Relaxed structures from a DFT study of these cases:
- benzoic acid adsorbed on bare Cu(111)
- the reaction PhCOOH → C7H5O2* + H* (by O-H scission; PhCOOH = benzoic acid) on bare Cu(111)
- the reaction PhCOOH → C7H5O2* + H* (by C-H scission; PhCOOH = benzoic acid) on bare Cu(111)

They can include metastable forms and reference structures, such as a clean host or a free molecule. Learned potentials proposed many of the starting structures, and made any amorphous part.

A molecule (C7H6O2), relaxed in r2SCAN+rVV10:
15
C7H6O2
O 2.877 0.705 -0.167
C 2.072 -0.108 0.22
O 2.446 -1.236 0.873
C 0.607 -0.002 0.047
C 0.108 1.121 -0.614
C -1.258 1.265 -0.799
C -2.13 0.29 -0.325
C -1.636 -0.83 0.334
C -0.269 -0.979 0.522
H 3.411 -1.196 0.926
H 0.808 1.864 -0.973
H -1.645 2.136 -1.312
H -3.198 0.404 -0.47
H -2.317 -1.587 0.702
H 0.124 -1.847 1.034

A slab (C7Cu64H6O2), relaxed in r2SCAN+rVV10 with the first 32 atoms held:
79
Lattice="10.07 0 0 -5.035 8.7209 0 0 0 27.5" pbc="T T F"
Cu 0 1.454 6
Cu 2.518 1.454 6
Cu 5.035 1.454 6
Cu 7.552 1.454 6
Cu -1.259 3.634 6
Cu 1.259 3.634 6
Cu 3.776 3.634 6
Cu 6.294 3.634 6
Cu -2.518 5.814 6
Cu 0 5.814 6
Cu 2.518 5.814 6
Cu 5.035 5.814 6
Cu -3.776 7.994 6
Cu -1.259 7.994 6
Cu 1.259 7.994 6
Cu 3.776 7.994 6
Cu 1.259 0.727 8.056
Cu 3.776 0.727 8.056
Cu 6.294 0.727 8.056
Cu 8.811 0.727 8.056
Cu 0 2.907 8.056
Cu 2.518 2.907 8.056
Cu 5.035 2.907 8.056
Cu 7.552 2.907 8.056
Cu -1.259 5.087 8.056
Cu 1.259 5.087 8.056
Cu 3.776 5.087 8.056
Cu 6.294 5.087 8.056
Cu -2.518 7.267 8.056
Cu 0 7.267 8.056
Cu 2.518 7.267 8.056
Cu 5.035 7.267 8.056
Cu 2.517 0.001 10.122
Cu 5.014 0 10.118
Cu 7.548 0.009 10.104
Cu 10.063 0.006 10.096
Cu 1.25 2.185 10.093
Cu 3.766 2.187 10.096
Cu 6.288 2.186 10.099
Cu 8.802 2.186 10.102
Cu -0.008 4.359 10.087
Cu 2.508 4.363 10.098
Cu 5.026 4.365 10.097
Cu 7.545 4.365 10.093
Cu 1.251 6.542 10.09
Cu 3.77 6.545 10.099
Cu 6.285 6.544 10.098
Cu -1.27 6.558 10.119
Cu -0.009 1.463 12.131
Cu 2.499 1.477 12.13
Cu 5.025 1.479 12.117
Cu 7.543 1.468 12.146
Cu -1.27 3.645 12.137
Cu 1.247 3.638 12.14
Cu 3.766 3.645 12.142
Cu 6.284 3.649 12.138
Cu -2.537 5.806 12.131
Cu -0.004 5.796 12.103
Cu 2.511 5.813 12.13
Cu 5.025 5.815 12.14
Cu -3.799 7.997 12.128
Cu 1.259 7.99 12.099
Cu 3.777 7.994 12.139
Cu -1.283 8.005 12.228
O -1.188 8.004 14.489
H -1.075 5.758 14.846
C -0.203 7.413 14.921
H 5.311 1.297 14.955
C 6.223 0.72 15.069
H 7.52 2.427 15.128
C 1.108 8.044 15.123
C 7.459 1.346 15.168
O -0.229 6.102 15.186
C 8.617 0.583 15.304
H 2.206 6.2 15.281
C 2.273 7.28 15.266
C 3.506 7.913 15.347
H -0.487 1.072 15.358
H 4.41 7.323 15.43

A slab (C7Cu64H6O2), relaxed in r2SCAN+rVV10 with the first 32 atoms held:
79
Lattice="10.07 0 0 -5.035 8.7209 0 0 0 27.5" pbc="T T F"
Cu 0 1.454 6
Cu 2.518 1.454 6
Cu 5.035 1.454 6
Cu 7.552 1.454 6
Cu -1.259 3.634 6
Cu 1.259 3.634 6
Cu 3.776 3.634 6
Cu 6.294 3.634 6
Cu -2.518 5.814 6
Cu 0 5.814 6
Cu 2.518 5.814 6
Cu 5.035 5.814 6
Cu -3.776 7.994 6
Cu -1.259 7.994 6
Cu 1.259 7.994 6
Cu 3.776 7.994 6
Cu 1.259 0.727 8.056
Cu 3.776 0.727 8.056
Cu 6.294 0.727 8.056
Cu 8.811 0.727 8.056
Cu 0 2.907 8.056
Cu 2.518 2.907 8.056
Cu 5.035 2.907 8.056
Cu 7.552 2.907 8.056
Cu -1.259 5.087 8.056
Cu 1.259 5.087 8.056
Cu 3.776 5.087 8.056
Cu 6.294 5.087 8.056
Cu -2.518 7.267 8.056
Cu 0 7.267 8.056
Cu 2.518 7.267 8.056
Cu 5.035 7.267 8.056
Cu 2.51 0.005 10.099
Cu 5.029 0.001 10.095
Cu 7.545 0.002 10.097
Cu 10.061 0.003 10.097
Cu 1.25 2.186 10.101
Cu 3.77 2.186 10.105
Cu 6.287 2.181 10.094
Cu 8.804 2.181 10.091
Cu -2.521 4.381 10.118
Cu -0.004 4.368 10.089
Cu 2.509 4.367 10.101
Cu 5.024 4.367 10.098
Cu -3.773 6.54 10.126
Cu -1.275 6.541 10.122
Cu 1.251 6.548 10.092
Cu 3.766 6.547 10.097
Cu 5.025 1.45 12.136
Cu -0.009 1.457 12.144
Cu 2.503 1.463 12.137
Cu 7.546 1.454 12.13
Cu -1.246 3.621 12.104
Cu 1.247 3.641 12.143
Cu 3.755 3.641 12.143
Cu 6.28 3.626 12.1
Cu 0.01 5.816 12.129
Cu 2.501 5.824 12.141
Cu 5.006 5.823 12.121
Cu -3.793 8.02 12.131
Cu -1.262 8.016 12.126
Cu 1.251 7.998 12.138
Cu 3.763 8.001 12.141
Cu -2.522 5.835 12.235
O -2.517 5.766 14.452
H -0.648 4.51 14.818
C -2.515 4.63 14.923
H 5.083 5.576 14.965
C 5.104 4.503 15.114
C 3.93 3.775 15.249
C 6.34 3.847 15.17
O -1.377 3.982 15.19
H 2.974 4.282 15.203
H 7.349 1.957 15.365
C 3.984 2.393 15.422
C 6.391 2.46 15.353
C 5.211 1.738 15.472
H 3.065 1.824 15.502
H 5.247 0.661 15.584

A slab (C7Cu64H6O2), relaxed in r2SCAN+rVV10 with the first 32 atoms held:
79
Lattice="10.07 0 0 -5.035 8.7209 0 0 0 27.5" pbc="T T F"
Cu 0 1.454 6
Cu 2.518 1.454 6
Cu 5.035 1.454 6
Cu 7.552 1.454 6
Cu -1.259 3.634 6
Cu 1.259 3.634 6
Cu 3.776 3.634 6
Cu 6.294 3.634 6
Cu -2.518 5.814 6
Cu 0 5.814 6
Cu 2.518 5.814 6
Cu 5.035 5.814 6
Cu -3.776 7.994 6
Cu -1.259 7.994 6
Cu 1.259 7.994 6
Cu 3.776 7.994 6
Cu 1.259 0.727 8.056
Cu 3.776 0.727 8.056
Cu 6.294 0.727 8.056
Cu 8.811 0.727 8.056
Cu 0 2.907 8.056
Cu 2.518 2.907 8.056
Cu 5.035 2.907 8.056
Cu 7.552 2.907 8.056
Cu -1.259 5.087 8.056
Cu 1.259 5.087 8.056
Cu 3.776 5.087 8.056
Cu 6.294 5.087 8.056
Cu -2.518 7.267 8.056
Cu 0 7.267 8.056
Cu 2.518 7.267 8.056
Cu 5.035 7.267 8.056
Cu 2.51 0.005 10.097
Cu 5.028 0.003 10.099
Cu 10.061 0.005 10.093
Cu -1.264 2.198 10.118
Cu 1.251 2.185 10.098
Cu 3.767 2.185 10.099
Cu 6.285 2.181 10.09
Cu -2.513 4.361 10.119
Cu -0.017 4.362 10.122
Cu 2.508 4.367 10.096
Cu 5.023 4.37 10.104
Cu -1.265 6.548 10.097
Cu 1.252 6.546 10.094
Cu 3.769 6.547 10.104
Cu 6.282 6.546 10.099
Cu 2.51 8.72 10.087
Cu -0.001 1.445 12.13
Cu 7.537 1.437 12.103
Cu 2.507 1.455 12.139
Cu 5.021 1.454 12.131
Cu 1.262 3.636 12.128
Cu 3.755 3.634 12.138
Cu 6.272 3.628 12.099
Cu -2.529 5.84 12.116
Cu -0.002 5.839 12.129
Cu 2.505 5.823 12.132
Cu 5.023 5.826 12.148
Cu -3.787 8.008 12.139
Cu -1.269 8.006 12.141
Cu 1.251 8 12.141
Cu 3.767 8.005 12.14
Cu -1.254 3.644 12.227
O -1.337 3.66 14.478
H 8.636 1.419 14.879
C 7.753 3.069 14.926
H -2.814 5.672 14.914
C 6.35 5.092 15.048
C 6.44 3.696 15.124
H 5.043 6.791 15.102
O 7.79 1.763 15.215
C 5.111 5.711 15.156
H 5.356 1.848 15.325
C 5.282 2.928 15.295
C 3.959 4.943 15.319
C 4.046 3.555 15.382
H 2.992 5.428 15.382
H 3.147 2.959 15.486

A slab (C7Cu64H6O2), relaxed in r2SCAN+rVV10 with the first 32 atoms held:
79
Lattice="10.07 0 0 -5.035 8.7209 0 0 0 27.5" pbc="T T F"
Cu 0 1.454 6
Cu 2.518 1.454 6
Cu 5.035 1.454 6
Cu 7.552 1.454 6
Cu -1.259 3.634 6
Cu 1.259 3.634 6
Cu 3.776 3.634 6
Cu 6.294 3.634 6
Cu -2.518 5.814 6
Cu 0 5.814 6
Cu 2.518 5.814 6
Cu 5.035 5.814 6
Cu -3.776 7.994 6
Cu -1.259 7.994 6
Cu 1.259 7.994 6
Cu 3.776 7.994 6
Cu 1.259 0.727 8.056
Cu 3.776 0.727 8.056
Cu 6.294 0.727 8.056
Cu 8.811 0.727 8.056
Cu 0 2.907 8.056
Cu 2.518 2.907 8.056
Cu 5.035 2.907 8.056
Cu 7.552 2.907 8.056
Cu -1.259 5.087 8.056
Cu 1.259 5.087 8.056
Cu 3.776 5.087 8.056
Cu 6.294 5.087 8.056
Cu -2.518 7.267 8.056
Cu 0 7.267 8.056
Cu 2.518 7.267 8.056
Cu 5.035 7.267 8.056
Cu 2.518 0 10.125
Cu 5.013 0 10.121
Cu 7.548 0.009 10.103
Cu 10.063 0.006 10.096
Cu 1.25 2.184 10.094
Cu 3.766 2.187 10.097
Cu 6.288 2.187 10.098
Cu 8.803 2.186 10.101
Cu -0.008 4.359 10.086
Cu 2.509 4.363 10.099
Cu 5.026 4.366 10.098
Cu 7.546 4.365 10.093
Cu 1.252 6.542 10.09
Cu 3.77 6.545 10.1
Cu 6.285 6.545 10.099
Cu -1.27 6.559 10.12
Cu -0.009 1.463 12.133
Cu 2.5 1.478 12.131
Cu 5.028 1.48 12.118
Cu 7.545 1.469 12.142
Cu -1.269 3.644 12.137
Cu 1.248 3.638 12.141
Cu 3.767 3.645 12.142
Cu 6.285 3.649 12.139
Cu -2.537 5.805 12.131
Cu -0.001 5.795 12.101
Cu 2.512 5.815 12.132
Cu 5.025 5.816 12.142
Cu -3.801 7.997 12.128
Cu 1.262 7.992 12.101
Cu 3.776 7.996 12.138
Cu -1.282 8.004 12.237
O -1.215 7.972 14.457
H -1.062 5.731 14.845
C -0.226 7.406 14.919
H 5.223 1.3 14.951
C 6.145 0.746 15.088
C 1.063 8.069 15.145
C 7.363 1.401 15.212
H 7.399 2.483 15.168
O -0.231 6.098 15.197
H 2.202 6.252 15.329
C 2.243 7.333 15.314
C 8.536 0.667 15.374
H -0.582 1.18 15.446
C 3.458 7.996 15.421
H 4.374 7.428 15.523

A slab (C7Cu64H6O2), relaxed in r2SCAN+rVV10 with the first 32 atoms held:
79
Lattice="10.07 0 0 -5.035 8.7209 0 0 0 27.5" pbc="T T F"
Cu 0 1.454 6
Cu 2.518 1.454 6
Cu 5.035 1.454 6
Cu 7.552 1.454 6
Cu -1.259 3.634 6
Cu 1.259 3.634 6
Cu 3.776 3.634 6
Cu 6.294 3.634 6
Cu -2.518 5.814 6
Cu 0 5.814 6
Cu 2.518 5.814 6
Cu 5.035 5.814 6
Cu -3.776 7.994 6
Cu -1.259 7.994 6
Cu 1.259 7.994 6
Cu 3.776 7.994 6
Cu 1.259 0.727 8.056
Cu 3.776 0.727 8.056
Cu 6.294 0.727 8.056
Cu 8.811 0.727 8.056
Cu 0 2.907 8.056
Cu 2.518 2.907 8.056
Cu 5.035 2.907 8.056
Cu 7.552 2.907 8.056
Cu -1.259 5.087 8.056
Cu 1.259 5.087 8.056
Cu 3.776 5.087 8.056
Cu 6.294 5.087 8.056
Cu -2.518 7.267 8.056
Cu 0 7.267 8.056
Cu 2.518 7.267 8.056
Cu 5.035 7.267 8.056
Cu 2.507 0.007 10.107
Cu 7.535 0 10.118
Cu 10.06 0.007 10.097
Cu -1.263 2.187 10.09
Cu 1.25 2.186 10.101
Cu 3.763 2.188 10.09
Cu 6.291 2.189 10.086
Cu -0.007 4.362 10.095
Cu 2.508 4.366 10.097
Cu 5.029 4.363 10.098
Cu 7.547 4.364 10.098
Cu -1.266 6.543 10.096
Cu 3.768 6.546 10.099
Cu 6.286 6.546 10.101
Cu 1.253 6.557 10.124
Cu 0.004 8.719 10.117
Cu -0.012 1.464 12.136
Cu 2.508 1.469 12.14
Cu 5.025 1.487 12.091
Cu 7.555 1.478 12.117
Cu -1.267 3.638 12.147
Cu 1.249 3.64 12.139
Cu 3.766 3.644 12.137
Cu 6.288 3.643 12.141
Cu -2.529 5.813 12.131
Cu -0.012 5.802 12.122
Cu 2.518 5.808 12.134
Cu 5.023 5.813 12.134
Cu -3.799 7.999 12.139
Cu -1.277 7.994 12.112
Cu 3.776 7.999 12.13
Cu 1.26 7.999 12.235
O 1.161 8.082 14.507
C 5.404 0.19 14.946
H 6.681 1.56 14.886
H -0.792 6.529 14.996
H -3.227 6.036 15.148
C -1.516 7.33 15.095
C -1.064 8.654 15.145
O 5.776 1.445 15.225
C -2.876 7.061 15.184
C 1.695 0.706 15.336
C 3.053 0.984 15.271
H 3.408 2.006 15.286
H 5.22 7.895 15.339
C -3.788 8.107 15.295
H 0.983 1.52 15.4

A slab (C7Cu64H6O2), relaxed in r2SCAN+rVV10 with the first 32 atoms held:
79
Lattice="10.07 0 0 -5.035 8.7209 0 0 0 27.5" pbc="T T F"
Cu 0 1.454 6
Cu 2.518 1.454 6
Cu 5.035 1.454 6
Cu 7.552 1.454 6
Cu -1.259 3.634 6
Cu 1.259 3.634 6
Cu 3.776 3.634 6
Cu 6.294 3.634 6
Cu -2.518 5.814 6
Cu 0 5.814 6
Cu 2.518 5.814 6
Cu 5.035 5.814 6
Cu -3.776 7.994 6
Cu -1.259 7.994 6
Cu 1.259 7.994 6
Cu 3.776 7.994 6
Cu 1.259 0.727 8.056
Cu 3.776 0.727 8.056
Cu 6.294 0.727 8.056
Cu 8.811 0.727 8.056
Cu 0 2.907 8.056
Cu 2.518 2.907 8.056
Cu 5.035 2.907 8.056
Cu 7.552 2.907 8.056
Cu -1.259 5.087 8.056
Cu 1.259 5.087 8.056
Cu 3.776 5.087 8.056
Cu 6.294 5.087 8.056
Cu -2.518 7.267 8.056
Cu 0 7.267 8.056
Cu 2.518 7.267 8.056
Cu 5.035 7.267 8.056
Cu 2.508 0.004 10.098
Cu 5.027 0.003 10.1
Cu 7.546 0.004 10.103
Cu 10.062 0.001 10.096
Cu 1.253 2.196 10.122
Cu 3.769 2.185 10.099
Cu 6.288 2.185 10.108
Cu 8.801 2.181 10.098
Cu 0.006 4.36 10.116
Cu 2.501 4.36 10.121
Cu 5.025 4.367 10.096
Cu 7.541 4.368 10.093
Cu -1.271 6.547 10.091
Cu 1.255 6.547 10.089
Cu 3.769 6.543 10.091
Cu 6.283 6.546 10.098
Cu -0.015 1.441 12.117
Cu 2.52 1.444 12.133
Cu 7.54 1.448 12.149
Cu 5.025 1.453 12.138
Cu -1.283 3.645 12.098
Cu 3.78 3.637 12.129
Cu 6.275 3.647 12.136
Cu -2.531 5.827 12.13
Cu -0.014 5.845 12.103
Cu 2.512 5.835 12.129
Cu 5.023 5.823 12.138
Cu -3.787 7.997 12.142
Cu -1.27 8 12.144
Cu 1.248 7.996 12.14
Cu 3.769 7.989 12.137
Cu 1.261 3.635 12.228
O 1.183 3.649 14.481
H -0.233 1.6 14.919
C 0.188 4.214 14.929
H 1.02 5.89 14.866
H 7.66 0.414 15.106
C -1.155 2.153 15.057
C -1.106 3.55 15.136
C 7.696 1.496 15.163
O 0.186 5.522 15.209
C 6.522 2.23 15.322
C -2.286 4.284 15.304
H -2.244 5.365 15.338
H 5.568 1.718 15.378
C 6.567 3.621 15.388
H 5.649 4.188 15.486

A slab (C7Cu64H6O2), relaxed in r2SCAN+rVV10 with the first 32 atoms held:
79
Lattice="10.07 0 0 -5.035 8.7209 0 0 0 27.5" pbc="T T F"
Cu 0 1.454 6
Cu 2.518 1.454 6
Cu 5.035 1.454 6
Cu 7.552 1.454 6
Cu -1.259 3.634 6
Cu 1.259 3.634 6
Cu 3.776 3.634 6
Cu 6.294 3.634 6
Cu -2.518 5.814 6
Cu 0 5.814 6
Cu 2.518 5.814 6
Cu 5.035 5.814 6
Cu -3.776 7.994 6
Cu -1.259 7.994 6
Cu 1.259 7.994 6
Cu 3.776 7.994 6
Cu 1.259 0.727 8.056
Cu 3.776 0.727 8.056
Cu 6.294 0.727 8.056
Cu 8.811 0.727 8.056
Cu 0 2.907 8.056
Cu 2.518 2.907 8.056
Cu 5.035 2.907 8.056
Cu 7.552 2.907 8.056
Cu -1.259 5.087 8.056
Cu 1.259 5.087 8.056
Cu 3.776 5.087 8.056
Cu 6.294 5.087 8.056
Cu -2.518 7.267 8.056
Cu 0 7.267 8.056
Cu 2.518 7.267 8.056
Cu 5.035 7.267 8.056
Cu 2.511 0.001 10.091
Cu 5.033 0.001 10.088
Cu 7.546 0.001 10.082
Cu 10.061 0 10.09
Cu -1.266 2.203 10.115
Cu 1.249 2.182 10.093
Cu 3.773 2.184 10.094
Cu 6.286 2.2 10.121
Cu -0.006 4.364 10.082
Cu 2.513 4.369 10.09
Cu 5.038 4.372 10.137
Cu 7.529 4.355 10.12
Cu -1.268 6.544 10.081
Cu 1.235 6.535 10.111
Cu 3.791 6.535 10.119
Cu 6.291 6.527 10.139
Cu 5.01 1.428 12.117
Cu 7.557 1.436 12.118
Cu -0.007 1.46 12.128
Cu 2.503 1.455 12.134
Cu 1.26 3.628 12.119
Cu 3.728 3.618 12.103
Cu 2.486 5.818 12.114
Cu -3.777 8.027 12.113
Cu -1.265 8.016 12.117
Cu 1.25 7.997 12.125
Cu 3.757 8.02 12.118
Cu -1.242 3.637 12.171
Cu 6.272 3.599 12.208
Cu -2.488 5.837 12.155
Cu -0.004 5.82 12.184
Cu 5.016 5.842 12.22
H -1.252 5.099 13.115
O 6.1 3.677 14.157
O 5.161 5.718 14.168
C 5.616 4.687 14.751
C 5.574 4.661 16.234
H 6.466 2.72 16.364
H 4.672 6.596 16.383
C 6.059 3.55 16.926
C 5.043 5.744 16.937
C 6.011 3.525 18.312
C 4.998 5.713 18.322
H 6.386 2.662 18.849
H 4.586 6.553 18.868
C 5.481 4.605 19.01
H 5.444 4.583 20.093

A slab (C7Cu64H6O2), relaxed in r2SCAN+rVV10 with the first 32 atoms held:
79
Lattice="10.07 0 0 -5.035 8.7209 0 0 0 27.5" pbc="T T F"
Cu 0 1.454 6
Cu 2.518 1.454 6
Cu 5.035 1.454 6
Cu 7.552 1.454 6
Cu -1.259 3.634 6
Cu 1.259 3.634 6
Cu 3.776 3.634 6
Cu 6.294 3.634 6
Cu -2.518 5.814 6
Cu 0 5.814 6
Cu 2.518 5.814 6
Cu 5.035 5.814 6
Cu -3.776 7.994 6
Cu -1.259 7.994 6
Cu 1.259 7.994 6
Cu 3.776 7.994 6
Cu 1.259 0.727 8.056
Cu 3.776 0.727 8.056
Cu 6.294 0.727 8.056
Cu 8.811 0.727 8.056
Cu 0 2.907 8.056
Cu 2.518 2.907 8.056
Cu 5.035 2.907 8.056
Cu 7.552 2.907 8.056
Cu -1.259 5.087 8.056
Cu 1.259 5.087 8.056
Cu 3.776 5.087 8.056
Cu 6.294 5.087 8.056
Cu -2.518 7.267 8.056
Cu 0 7.267 8.056
Cu 2.518 7.267 8.056
Cu 5.035 7.267 8.056
Cu 10.066 0.005 10.074
Cu -1.264 2.191 10.068
Cu 1.269 2.171 10.102
Cu 3.77 2.18 10.114
Cu 6.265 2.17 10.107
Cu -2.517 4.373 10.096
Cu -0.011 4.371 10.089
Cu 2.506 4.363 10.08
Cu 5.034 4.367 10.086
Cu -3.764 6.535 10.096
Cu 3.77 6.541 10.088
Cu -1.264 6.58 10.124
Cu 1.236 6.55 10.121
Cu -2.501 8.719 10.145
Cu 2.497 8.714 10.1
Cu -0.017 8.713 10.179
Cu -0.027 1.454 12.098
Cu 7.565 1.479 12.079
Cu -1.266 3.611 12.123
Cu 1.246 3.647 12.109
Cu 3.77 3.688 12.101
Cu 6.289 3.651 12.114
Cu 2.521 5.798 12.108
Cu 5.036 5.816 12.133
Cu -3.83 7.977 12.08
Cu 3.794 7.991 12.108
Cu 2.495 1.489 12.17
Cu 5.022 1.497 12.193
Cu -2.527 5.81 12.176
Cu -0.025 5.781 12.157
Cu 1.304 7.969 12.168
Cu -1.268 7.972 12.47
H -1.269 6.378 13.168
C 3.743 0.603 13.947
H 1.583 0.551 14.2
O 1.335 8.103 14.21
C 2.49 1.123 14.392
C 6.16 0.53 14.626
C 4.881 1.243 14.557
H 7.923 0.622 15.211
C 2.372 2.279 15.17
O 7.132 1.178 15.283
C 4.752 2.436 15.301
H 1.385 2.63 15.454
C 3.508 2.981 15.557
H 5.644 2.912 15.687
H 3.423 3.912 16.104
